Relaxed structures from a DFT study of interstitial H in amorphous In-Ga-Zn oxide (In:Ga:Zn = 4:2:3)

They can include metastable forms and reference structures, such as a clean host or a free molecule. Learned potentials proposed many of the starting structures, and made any amorphous part.

A periodic cell (Ga16HIn32O96Zn24, charge -1), relaxed in HSE06:
169
Lattice="12.9054 0 0 0 12.9054 0 0 0 12.9054" pbc="T T T"
O 9.495 1.616 0.097
O 11.137 4.098 0.107
Ga 11.345 5.929 0.1
O 11.167 8.908 0.072
O 11.789 11.983 0.068
O 8.646 10.498 0.336
O 0.213 6.57 0.427
O 2.549 4.287 0.59
In 9.005 8.352 0.729
In 6.355 10.46 0.733
In 0.273 8.743 0.773
O 6.645 1.042 0.862
In 11.325 0.964 0.868
O 5.204 6.2 0.889
O 0.549 1.293 1.096
Zn 6.224 2.949 1.139
O 9.94 6.53 1.123
O 6.972 8.46 1.107
O 3.439 1.822 1.331
O 2.266 9.012 1.285
In 10.674 10.693 1.288
Ga 3.109 0.009 1.387
O 4.577 11.809 1.432
Zn 8.363 0.565 1.509
Zn 1.635 2.887 1.525
O 7.969 3.789 1.485
Zn 3.916 5.046 1.875
O 9.971 12.502 2.056
O 12.577 10.212 2.157
In 6.09 7.232 2.532
O 5.212 3.754 2.629
Zn 0.794 6.166 2.63
H 4.508 8.202 2.562
O 9.678 9.197 2.607
O 6.982 11.283 2.592
O 11.98 5.408 2.759
O 2.682 6.115 2.928
O 11.503 1.739 3.026
Zn 2.753 8.239 2.965
Ga 8.441 3.272 3.111
Ga 5.388 12.026 3.09
Zn 4.206 2.115 3.189
In 10.069 6.268 3.215
O 2.426 12.879 3.159
In 0.585 0.965 3.419
O 8.565 1.421 3.404
O 1.108 3.089 3.379
O 8.013 6.577 3.383
O 0.614 7.915 3.57
In 8.163 9.975 3.704
O 5.498 0.767 3.849
In 11.928 3.654 3.808
O 9.818 4.179 3.945
Ga 12.889 10.407 3.905
In 10.251 0.187 4.012
O 6.512 8.777 4.158
O 4.303 10.991 4.153
O 12.284 12.192 4.158
O 5.422 6.005 4.437
O 7.252 3.389 4.588
Zn 7.073 1.373 4.691
Ga 5.468 4.138 4.676
O 3.854 3.153 4.802
Zn 3.459 6.332 4.778
Ga 2.889 12.018 4.769
O 3.247 8.285 4.928
O 9.085 11.417 4.946
Ga 12.479 7.736 5.062
O 11.823 9.48 5.088
O 1.448 10.802 5.119
O 10.963 6.689 5.156
In 7.235 7.086 5.247
In 4.975 9.428 5.377
O 1.153 1.182 5.475
In 1.888 3.382 5.5
O 12.736 3.898 5.706
Zn 8.851 4.042 5.697
O 10.811 0.662 5.94
O 8.629 8.572 6.038
O 2.48 5.383 6.11
In 10.178 10.043 6.289
In 12.651 12.56 6.258
O 3.544 12.727 6.301
O 8.297 5.7 6.447
O 6.371 10.799 6.421
In 2.106 9.269 6.493
Zn 7.864 12.028 6.512
O 7.922 1.115 6.617
O 5.803 4.063 6.626
O 0.669 7.716 6.626
O 9.992 3.197 6.961
In 9.906 6.848 7.014
O 6.207 7.605 7.052
O 3.929 9.869 7.115
Ga 9.773 1.417 7.209
Zn 2.358 1.011 7.272
Zn 4.736 11.626 7.354
Zn 6.914 2.587 7.526
Ga 1.67 6.302 7.459
O 11.587 11.12 7.456
In 11.887 3.883 7.556
O 2.519 2.982 7.657
O 10.688 8.508 7.718
In 7.299 9.338 7.67
O 8.79 10.873 7.798
Zn 4.316 3.625 7.852
In 6.659 5.664 7.931
O 0.751 12.895 7.982
O 0.553 5.188 8.414
O 10.828 5.529 8.518
In 12.298 9.334 8.539
O 1.364 9.891 8.464
O 2.774 7.13 8.685
O 10.393 0.773 8.81
O 5.468 2.182 8.797
O 7.764 3.91 8.772
O 12.621 2.65 9.041
Zn 10.245 11.583 8.958
O 3.018 0.551 9.116
O 8.136 6.732 9.134
O 5.462 11.981 9.099
O 5.186 4.902 9.186
Zn 12.398 0.761 9.332
In 1.966 11.733 9.375
Ga 4.746 0.675 9.584
In 1.574 3.337 9.576
Ga 12.267 6.006 9.752
O 0.025 7.702 9.825
O 6.888 9.46 9.778
In 9.235 5.044 9.941
Zn 3.91 6.08 9.98
In 2.005 8.529 10.124
O 11.194 10.039 10.167
In 6.487 3.368 10.385
O 3.212 10.357 10.445
O 10.17 3.267 10.533
Ga 7.336 7.75 10.459
Zn 5.216 10.57 10.479
O 0.44 12.431 10.625
O 2.921 4.437 10.707
O 9.456 12.113 10.651
In 9.533 1.246 10.848
O 7.456 1.542 10.866
O 0.119 4.682 10.971
O 10.877 6.345 11.148
Zn 10.803 8.353 11.098
O 5.893 6.912 11.154
In 8.328 10.58 11.191
O 4.736 1.072 11.398
O 1.79 2.084 11.4
Ga 11.788 3.337 11.421
O 8.754 8.435 11.437
O 2.965 7.163 11.509
Zn 12.333 10.928 11.486
O 7.957 4.662 11.604
O 11.993 1.543 11.69
O 0.958 9.595 11.805
O 6.52 11.611 11.812
Ga 6.397 0.56 12.031
Ga 0.851 0.641 12.131
In 1.716 5.59 12.123
In 3.58 2.781 12.159
O 5.492 3.626 12.27
Zn 6.385 5.453 12.447
O 4.804 9.591 12.456
Zn 4.665 7.678 12.551
In 2.828 10.314 12.636
Zn 9.173 3.629 12.88
O 2.177 12.294 12.864

A periodic cell (Ga16HIn32O96Zn24, charge +1), relaxed in r2SCAN:
169
Lattice="12.9054 0 0 0 12.9054 0 0 0 12.9054" pbc="T T T"
O 9.534 1.663 0.09
O 11.214 4.026 0.051
Ga 11.389 5.866 0.092
O 11.167 8.882 0.091
O 11.609 12.017 0.173
O 0.238 6.552 0.447
O 8.616 10.402 0.35
O 2.573 4.285 0.6
In 11.429 1.12 0.737
In 8.998 8.263 0.699
In 0.29 8.713 0.792
In 6.399 10.424 0.764
O 6.598 1.087 0.867
O 5.144 6.234 0.92
O 0.63 1.291 1.026
Zn 6.212 2.994 1.116
O 9.947 6.438 1.102
O 6.939 8.35 1.102
O 3.503 1.824 1.325
O 2.33 8.973 1.329
In 10.636 10.606 1.339
O 7.988 3.802 1.445
Ga 3.233 12.901 1.383
Zn 8.379 0.924 1.456
Zn 1.689 2.875 1.523
O 4.703 11.798 1.467
Zn 3.892 5.02 1.9
O 12.586 10.214 2.161
O 9.483 12.237 2.196
H 8.602 11.806 2.392
In 6.292 6.962 2.494
O 5.243 3.787 2.625
Zn 0.821 6.086 2.586
O 9.658 9.049 2.641
O 12.014 5.346 2.722
O 7.071 11.165 2.694
O 11.475 1.636 2.894
O 2.705 6.175 2.901
Ga 8.44 3.399 3.115
Zn 2.484 8.314 3.078
Ga 5.482 11.994 3.15
O 2.463 12.846 3.119
Zn 4.271 2.094 3.164
In 10.164 6.307 3.212
In 0.601 0.896 3.361
O 8.61 1.521 3.371
O 1.089 3.034 3.352
O 8.084 6.411 3.447
O 0.544 7.861 3.521
In 11.92 3.584 3.783
O 5.569 0.764 3.853
In 8.164 9.773 3.877
Ga 12.869 10.432 3.919
In 10.218 0.204 4.025
O 9.865 4.189 3.974
O 6.348 8.599 3.996
O 12.227 12.193 4.141
O 4.324 10.974 4.153
O 5.412 5.996 4.376
O 7.267 3.436 4.596
Zn 7.125 1.412 4.689
Ga 5.461 4.127 4.683
O 3.864 3.117 4.771
Zn 3.452 6.324 4.752
Ga 2.906 12.025 4.756
O 3.227 8.286 4.866
O 9.086 11.453 4.95
Ga 12.49 7.734 5.075
O 11.832 9.477 5.104
O 1.446 10.811 5.104
O 10.995 6.668 5.183
In 7.209 7.053 5.255
O 1.197 1.111 5.429
In 4.981 9.39 5.374
In 1.898 3.344 5.476
O 12.741 3.825 5.691
Zn 8.871 4.062 5.712
O 8.562 8.707 5.804
O 10.85 0.758 5.92
O 2.496 5.37 6.08
In 10.176 10.1 6.279
In 12.66 12.598 6.275
O 3.551 12.707 6.309
O 6.375 10.796 6.356
O 8.312 5.728 6.463
In 2.099 9.294 6.513
Zn 7.844 12.061 6.488
O 7.938 1.143 6.595
O 5.788 4.097 6.614
O 0.678 7.717 6.625
O 9.981 3.239 7.005
In 9.956 6.814 7.041
O 6.209 7.651 7.032
O 3.946 9.842 7.124
Ga 9.78 1.446 7.208
Zn 2.384 1.002 7.28
Zn 4.746 11.614 7.349
Ga 1.705 6.3 7.439
Zn 6.929 2.613 7.506
O 11.582 11.153 7.471
O 2.519 2.973 7.633
In 11.907 3.876 7.555
O 10.574 8.559 7.724
In 7.287 9.384 7.682
Zn 4.313 3.628 7.846
O 8.771 10.909 7.801
In 6.655 5.681 7.941
O 0.731 0.067 8.029
O 0.582 5.189 8.391
O 10.86 5.54 8.526
In 12.251 9.349 8.547
O 1.335 9.914 8.461
O 2.789 7.145 8.672
O 10.399 0.787 8.805
O 5.48 2.188 8.768
O 7.769 3.929 8.763
Zn 10.239 11.611 8.969
O 3.04 0.552 9.116
O 8.136 6.768 9.105
O 5.498 11.967 9.081
O 12.578 2.714 9.161
O 5.175 4.904 9.179
Zn 12.394 0.785 9.409
In 1.968 11.74 9.378
Ga 4.779 0.67 9.563
In 1.607 3.381 9.552
Ga 12.299 6.019 9.751
O 0.011 7.732 9.819
O 6.88 9.47 9.793
In 9.239 5.085 9.941
Zn 3.936 6.118 9.981
In 2.001 8.547 10.114
O 11.182 10.054 10.214
In 6.489 3.382 10.376
O 3.227 10.351 10.445
O 10.13 3.288 10.546
Ga 7.325 7.751 10.454
Zn 5.227 10.583 10.492
O 2.962 4.469 10.71
O 9.48 12.121 10.678
O 0.456 12.394 10.688
In 9.514 1.262 10.811
O 7.449 1.556 10.884
O 0.162 4.721 10.958
O 5.856 6.921 11.134
Zn 10.827 8.339 11.106
O 10.896 6.335 11.153
In 8.349 10.566 11.186
Ga 11.834 3.328 11.271
O 4.746 1.082 11.382
O 1.828 2.11 11.354
O 8.766 8.397 11.422
O 2.973 7.203 11.511
O 12.025 1.525 11.594
O 7.955 4.726 11.609
Zn 12.277 10.969 11.575
O 6.538 11.607 11.824
O 0.941 9.621 11.854
Ga 6.393 0.548 12.039
Ga 0.99 0.646 12.096
In 3.612 2.8 12.139
In 1.749 5.605 12.128
O 5.503 3.68 12.271
Zn 6.353 5.489 12.422
Zn 4.65 7.702 12.547
O 4.828 9.598 12.479
In 2.841 10.297 12.639
Zn 9.22 3.716 12.834
O 2.28 12.303 12.857

A periodic cell (Ga16HIn32O96Zn24, charge +1), relaxed in HSE06:
169
Lattice="12.9054 0 0 0 12.9054 0 0 0 12.9054" pbc="T T T"
O 11.197 4.063 0.038
O 9.569 1.656 0.081
Ga 11.379 5.898 0.074
O 11.163 8.905 0.087
O 11.591 12.013 0.168
O 8.595 10.418 0.346
O 0.232 6.563 0.442
O 2.567 4.286 0.591
In 11.454 1.103 0.728
In 8.994 8.291 0.713
In 0.276 8.73 0.79
In 6.387 10.426 0.772
O 6.62 1.098 0.856
O 5.17 6.246 0.941
O 0.64 1.285 1.018
Zn 6.217 3 1.116
O 9.969 6.484 1.119
O 6.947 8.367 1.13
O 3.502 1.823 1.33
O 2.3 8.991 1.325
In 10.625 10.616 1.335
Zn 8.399 0.932 1.448
Ga 3.227 12.902 1.39
Zn 1.702 2.864 1.535
O 8.003 3.781 1.46
O 4.712 11.826 1.474
Zn 3.899 5.033 1.89
O 12.565 10.217 2.166
O 9.482 12.24 2.203
H 8.607 11.811 2.397
In 6.314 6.972 2.508
O 5.242 3.786 2.628
Zn 0.808 6.091 2.57
O 9.642 9.109 2.623
O 12.015 5.314 2.738
O 7.065 11.163 2.698
O 11.493 1.623 2.894
O 2.7 6.173 2.898
Ga 8.447 3.38 3.128
Zn 2.467 8.3 3.068
Ga 5.493 12.012 3.145
O 2.451 12.846 3.125
Zn 4.282 2.101 3.177
In 10.17 6.257 3.213
In 0.606 0.898 3.388
O 8.622 1.514 3.38
O 1.094 3.017 3.363
O 8.102 6.433 3.461
O 0.529 7.851 3.507
In 11.934 3.566 3.795
O 5.579 0.769 3.864
In 8.162 9.782 3.876
Ga 12.86 10.44 3.918
In 10.224 0.198 4.025
O 9.874 4.167 3.978
O 6.356 8.596 4.012
O 4.336 10.985 4.138
O 12.235 12.199 4.168
O 5.431 5.997 4.382
O 7.273 3.435 4.601
Zn 7.137 1.417 4.696
Ga 5.468 4.134 4.69
Zn 3.455 6.326 4.746
Ga 2.904 12 4.744
O 3.863 3.139 4.776
O 3.24 8.288 4.848
O 9.092 11.452 4.951
Ga 12.486 7.739 5.062
O 11.827 9.475 5.092
O 1.465 10.772 5.064
O 10.997 6.669 5.171
In 7.224 7.063 5.268
In 4.975 9.407 5.344
O 1.167 1.127 5.452
In 1.903 3.35 5.491
O 12.745 3.819 5.697
Zn 8.88 4.07 5.718
O 8.555 8.726 5.789
O 10.831 0.763 5.917
O 2.494 5.371 6.08
In 10.174 10.085 6.27
In 12.627 12.626 6.295
O 3.526 12.684 6.297
O 6.366 10.79 6.363
O 8.332 5.74 6.471
In 2.102 9.289 6.494
Zn 7.855 12.042 6.489
O 7.938 1.135 6.609
O 5.804 4.092 6.622
O 0.697 7.715 6.593
O 9.993 3.236 7.006
In 9.986 6.796 7.035
O 6.253 7.628 7.059
O 3.946 9.822 7.093
Ga 9.775 1.449 7.216
Zn 2.367 0.986 7.279
Zn 4.727 11.6 7.349
Ga 1.696 6.302 7.432
Zn 6.916 2.596 7.524
O 11.571 11.145 7.45
O 2.526 2.969 7.644
In 11.913 3.875 7.555
O 10.606 8.541 7.69
In 7.271 9.385 7.678
O 8.77 10.878 7.792
Zn 4.325 3.628 7.855
O 0.711 0.051 8.037
In 6.675 5.668 7.952
O 0.573 5.196 8.384
O 1.332 9.909 8.445
O 10.858 5.531 8.528
In 12.25 9.361 8.539
O 2.777 7.141 8.67
O 10.395 0.782 8.808
O 5.473 2.184 8.789
O 7.767 3.915 8.772
Zn 10.223 11.599 8.963
O 3.039 0.503 9.096
O 12.594 2.72 9.14
O 8.139 6.738 9.14
O 5.48 11.965 9.083
O 5.19 4.909 9.186
Zn 12.398 0.801 9.425
In 1.947 11.724 9.38
In 1.603 3.389 9.548
Ga 4.763 0.664 9.569
Ga 12.295 6.027 9.745
O 0.016 7.735 9.786
O 6.883 9.466 9.787
In 9.237 5.062 9.941
Zn 3.918 6.108 9.967
In 1.993 8.538 10.105
O 11.192 10.066 10.194
In 6.492 3.373 10.381
O 3.206 10.334 10.445
O 10.137 3.272 10.536
Ga 7.335 7.756 10.456
Zn 5.213 10.582 10.49
O 2.944 4.471 10.706
O 9.44 12.121 10.659
O 0.467 12.399 10.7
In 9.501 1.255 10.807
O 7.448 1.557 10.896
O 0.154 4.73 10.956
O 10.898 6.356 11.143
Zn 10.803 8.364 11.107
O 5.873 6.938 11.153
In 8.318 10.58 11.198
O 1.861 2.102 11.331
Ga 11.825 3.341 11.286
O 4.745 1.093 11.38
O 8.756 8.421 11.435
O 2.959 7.195 11.508
O 12.059 1.548 11.6
O 7.957 4.706 11.605
Zn 12.284 10.97 11.573
O 6.516 11.606 11.833
O 0.934 9.613 11.851
Ga 6.382 0.549 12.042
Ga 1.017 0.657 12.093
In 3.612 2.811 12.139
In 1.741 5.603 12.126
O 5.499 3.682 12.264
Zn 6.352 5.491 12.411
Zn 4.648 7.702 12.544
O 4.806 9.604 12.506
In 2.821 10.29 12.632
Zn 9.219 3.705 12.838
O 2.288 12.295 12.863

A periodic cell (Ga16HIn32O96Zn24, charge +1), relaxed in r2SCAN:
169
Lattice="12.9054 0 0 0 12.9054 0 0 0 12.9054" pbc="T T T"
O 9.528 1.677 0.089
O 11.195 4.04 0.053
Ga 11.372 5.876 0.082
O 11.119 8.924 0.088
O 11.627 12.007 0.151
O 8.545 10.419 0.349
O 0.218 6.568 0.436
O 2.562 4.278 0.596
In 8.985 8.282 0.697
In 6.352 10.405 0.706
In 11.404 1.081 0.767
In 0.239 8.732 0.798
O 6.637 1.061 0.867
O 5.144 6.228 0.925
O 0.625 1.273 1.033
Zn 6.226 2.963 1.127
O 9.932 6.45 1.089
O 6.918 8.372 1.119
O 3.51 1.808 1.319
O 2.285 8.991 1.334
O 7.964 3.849 1.446
In 10.579 10.668 1.355
Ga 3.242 12.886 1.37
Zn 8.424 0.815 1.456
Zn 1.677 2.862 1.512
O 4.749 11.797 1.475
Zn 3.887 5.012 1.894
O 12.536 10.221 2.167
O 9.501 12.256 2.21
In 6.292 6.962 2.495
H 7.965 11.703 2.502
O 5.235 3.779 2.621
Zn 0.816 6.095 2.575
O 9.665 9.013 2.637
O 12.014 5.351 2.711
O 7.118 11.186 2.728
O 11.497 1.646 2.909
O 2.7 6.18 2.889
Ga 8.439 3.392 3.098
Zn 2.473 8.32 3.074
O 2.491 12.838 3.118
Zn 4.246 2.104 3.164
In 10.163 6.311 3.196
Ga 5.47 12.047 3.16
O 1.104 3.037 3.348
In 0.615 0.896 3.367
O 8.604 1.533 3.372
O 8.085 6.432 3.449
O 0.536 7.868 3.519
In 11.922 3.588 3.773
O 5.59 0.797 3.853
In 8.239 9.703 3.933
Ga 12.864 10.424 3.917
In 10.212 0.168 3.984
O 9.862 4.197 3.955
O 6.385 8.62 4.003
O 4.377 10.966 4.147
O 12.257 12.192 4.163
O 5.409 5.998 4.366
O 7.268 3.453 4.591
Zn 7.151 1.433 4.706
Ga 5.459 4.123 4.677
Zn 3.442 6.317 4.74
Ga 2.918 11.982 4.741
O 3.862 3.116 4.775
O 3.246 8.281 4.851
O 9.075 11.401 4.977
Ga 12.484 7.732 5.074
O 11.832 9.479 5.119
O 1.48 10.762 5.06
O 10.99 6.668 5.171
In 7.197 7.024 5.261
O 1.183 1.133 5.439
In 4.998 9.368 5.388
In 1.89 3.345 5.475
O 12.733 3.839 5.684
Zn 8.883 4.061 5.696
O 10.8 0.718 5.902
O 8.587 8.649 5.857
O 2.5 5.364 6.077
In 10.189 10.099 6.318
In 12.631 12.624 6.28
O 3.547 12.693 6.284
O 6.382 10.775 6.369
O 8.308 5.713 6.47
In 2.102 9.275 6.502
Zn 7.845 12.045 6.509
O 7.921 1.13 6.608
O 5.782 4.097 6.612
O 0.683 7.703 6.614
O 9.98 3.223 6.992
In 9.946 6.823 7.023
O 6.188 7.645 7.022
O 3.942 9.841 7.117
Ga 9.767 1.433 7.205
Zn 2.383 0.995 7.26
Zn 4.744 11.612 7.336
Ga 1.7 6.287 7.436
Zn 6.923 2.613 7.508
O 11.588 11.159 7.494
O 2.516 2.967 7.631
In 11.899 3.871 7.55
O 10.593 8.546 7.739
In 7.288 9.36 7.694
Zn 4.306 3.624 7.842
O 8.767 10.893 7.83
In 6.648 5.672 7.944
O 0.728 0.066 8.02
O 0.577 5.18 8.39
O 1.34 9.906 8.448
O 10.851 5.54 8.515
In 12.259 9.347 8.557
O 2.793 7.133 8.662
O 10.392 0.779 8.805
O 5.474 2.188 8.767
O 7.764 3.925 8.763
Zn 10.24 11.609 8.989
O 3.043 0.54 9.096
O 12.578 2.7 9.143
O 8.119 6.771 9.105
O 5.499 11.969 9.062
O 5.17 4.895 9.183
Zn 12.39 0.781 9.409
In 1.958 11.738 9.364
Ga 4.777 0.668 9.558
In 1.599 3.367 9.55
Ga 12.289 6.014 9.742
O 0.019 7.72 9.808
O 6.852 9.457 9.795
In 9.235 5.082 9.934
Zn 3.923 6.101 9.981
In 2 8.533 10.098
O 11.169 10.048 10.208
In 6.486 3.377 10.378
O 3.211 10.344 10.432
O 10.137 3.287 10.528
Ga 7.306 7.741 10.462
Zn 5.2 10.581 10.457
O 2.948 4.459 10.711
O 9.473 12.121 10.697
O 0.452 12.389 10.682
In 9.517 1.266 10.819
O 7.447 1.549 10.872
O 0.146 4.715 10.956
O 10.885 6.346 11.142
O 5.849 6.903 11.148
Zn 10.801 8.344 11.107
In 8.323 10.57 11.172
Ga 11.822 3.325 11.293
O 4.745 1.076 11.379
O 1.825 2.094 11.354
O 8.742 8.406 11.424
O 2.959 7.19 11.507
O 12.02 1.524 11.611
O 7.952 4.718 11.602
Zn 12.264 10.959 11.565
O 0.913 9.602 11.84
O 6.499 11.603 11.793
Ga 6.396 0.549 12.034
Ga 0.968 0.639 12.102
In 3.607 2.795 12.135
In 1.728 5.599 12.127
O 5.504 3.66 12.28
Zn 6.356 5.468 12.437
Zn 4.63 7.676 12.546
O 4.781 9.575 12.472
In 2.797 10.274 12.618
Zn 9.204 3.711 12.849
O 2.285 12.289 12.853

A periodic cell (Ga16HIn32O96Zn24, charge +1), relaxed in HSE06:
169
Lattice="12.9054 0 0 0 12.9054 0 0 0 12.9054" pbc="T T T"
O 11.176 4.078 0.042
O 9.563 1.668 0.079
Ga 11.359 5.909 0.065
O 11.114 8.947 0.087
O 11.606 12.006 0.146
O 8.517 10.439 0.345
O 0.21 6.58 0.432
O 2.556 4.28 0.587
In 8.98 8.314 0.713
In 6.337 10.406 0.71
In 11.429 1.068 0.761
In 0.225 8.749 0.798
O 6.658 1.068 0.855
O 5.171 6.241 0.947
O 0.636 1.266 1.026
Zn 6.23 2.967 1.126
O 9.952 6.498 1.108
O 6.924 8.392 1.149
O 3.512 1.807 1.322
O 2.257 9.009 1.33
Zn 8.444 0.822 1.45
In 10.57 10.682 1.357
Ga 3.238 12.887 1.375
Zn 1.692 2.852 1.523
O 7.979 3.828 1.462
O 4.758 11.819 1.48
Zn 3.893 5.024 1.885
O 12.519 10.226 2.171
O 9.511 12.264 2.217
In 6.314 6.972 2.51
H 7.957 11.697 2.503
O 5.234 3.777 2.624
Zn 0.802 6.1 2.559
O 9.646 9.082 2.619
O 12.015 5.317 2.727
O 7.117 11.19 2.734
O 11.517 1.635 2.908
O 2.695 6.177 2.885
Ga 8.445 3.372 3.111
Zn 2.456 8.305 3.064
O 2.483 12.839 3.121
Zn 4.257 2.11 3.177
In 10.168 6.256 3.197
Ga 5.48 12.063 3.156
In 0.622 0.898 3.392
O 8.614 1.524 3.384
O 1.111 3.019 3.359
O 8.104 6.458 3.463
O 0.521 7.857 3.503
In 11.936 3.568 3.785
O 5.596 0.8 3.864
In 8.238 9.709 3.938
Ga 12.856 10.433 3.916
In 10.22 0.162 3.982
O 9.871 4.175 3.959
O 6.395 8.618 4.022
O 4.389 10.976 4.133
O 12.268 12.2 4.186
O 5.429 5.999 4.371
O 7.274 3.451 4.596
Zn 7.161 1.435 4.714
Ga 5.467 4.129 4.684
Zn 3.444 6.319 4.734
Ga 2.917 11.96 4.726
O 3.861 3.138 4.781
O 3.259 8.282 4.834
O 1.497 10.726 5.021
O 9.081 11.396 4.98
Ga 12.481 7.738 5.06
O 11.829 9.478 5.107
O 10.992 6.671 5.158
In 7.21 7.031 5.275
In 4.992 9.384 5.361
O 1.159 1.148 5.459
In 1.895 3.35 5.49
O 12.738 3.829 5.69
Zn 8.892 4.068 5.702
O 8.586 8.659 5.848
O 10.783 0.717 5.9
O 2.496 5.365 6.076
In 10.19 10.084 6.311
In 12.604 12.646 6.296
O 3.525 12.671 6.271
O 6.375 10.766 6.374
O 8.326 5.723 6.478
In 2.104 9.271 6.483
Zn 7.856 12.024 6.511
O 7.922 1.12 6.62
O 5.797 4.093 6.619
O 0.704 7.701 6.58
O 9.993 3.217 6.991
In 9.973 6.81 7.014
O 6.229 7.62 7.05
O 3.941 9.821 7.087
Ga 9.765 1.434 7.21
Zn 2.367 0.98 7.258
Zn 4.726 11.599 7.334
Ga 1.693 6.29 7.428
Zn 6.913 2.597 7.525
O 11.578 11.152 7.475
O 2.523 2.963 7.643
In 11.904 3.873 7.55
O 10.628 8.528 7.706
In 7.276 9.359 7.689
O 8.767 10.86 7.821
Zn 4.319 3.623 7.85
O 0.711 0.049 8.025
In 6.667 5.66 7.956
O 0.567 5.189 8.383
O 1.337 9.901 8.433
O 10.847 5.532 8.516
In 12.258 9.36 8.553
O 2.781 7.129 8.661
O 10.39 0.775 8.807
O 5.469 2.183 8.787
O 7.764 3.913 8.771
Zn 10.223 11.598 8.982
O 3.044 0.49 9.075
O 12.594 2.706 9.121
O 8.122 6.742 9.141
O 5.483 11.968 9.061
O 5.185 4.899 9.191
Zn 12.396 0.796 9.419
In 1.938 11.722 9.367
In 1.593 3.377 9.546
Ga 4.763 0.662 9.562
Ga 12.283 6.024 9.737
O 0.024 7.723 9.778
O 6.855 9.454 9.788
In 9.234 5.061 9.935
Zn 3.906 6.091 9.967
In 1.991 8.523 10.091
O 11.178 10.061 10.191
In 6.49 3.37 10.383
O 3.192 10.326 10.431
O 10.144 3.272 10.521
Ga 7.314 7.746 10.465
Zn 5.187 10.581 10.451
O 2.929 4.462 10.707
O 9.429 12.122 10.675
O 0.462 12.396 10.692
In 9.505 1.26 10.816
O 7.447 1.55 10.883
O 0.136 4.724 10.954
O 10.884 6.368 11.133
Zn 10.776 8.37 11.111
O 5.863 6.919 11.167
In 8.291 10.584 11.184
O 1.857 2.087 11.331
Ga 11.812 3.339 11.311
O 4.744 1.089 11.375
O 8.73 8.431 11.44
O 2.943 7.182 11.505
O 12.055 1.548 11.621
O 7.954 4.697 11.597
Zn 12.269 10.962 11.566
O 0.906 9.596 11.838
O 6.473 11.603 11.797
Ga 6.385 0.55 12.035
Ga 0.992 0.651 12.098
In 3.607 2.807 12.133
In 1.717 5.598 12.126
O 5.5 3.663 12.273
Zn 6.354 5.47 12.425
Zn 4.624 7.674 12.544
O 4.758 9.578 12.499
In 2.779 10.268 12.613
Zn 9.202 3.699 12.852
O 2.295 12.282 12.857
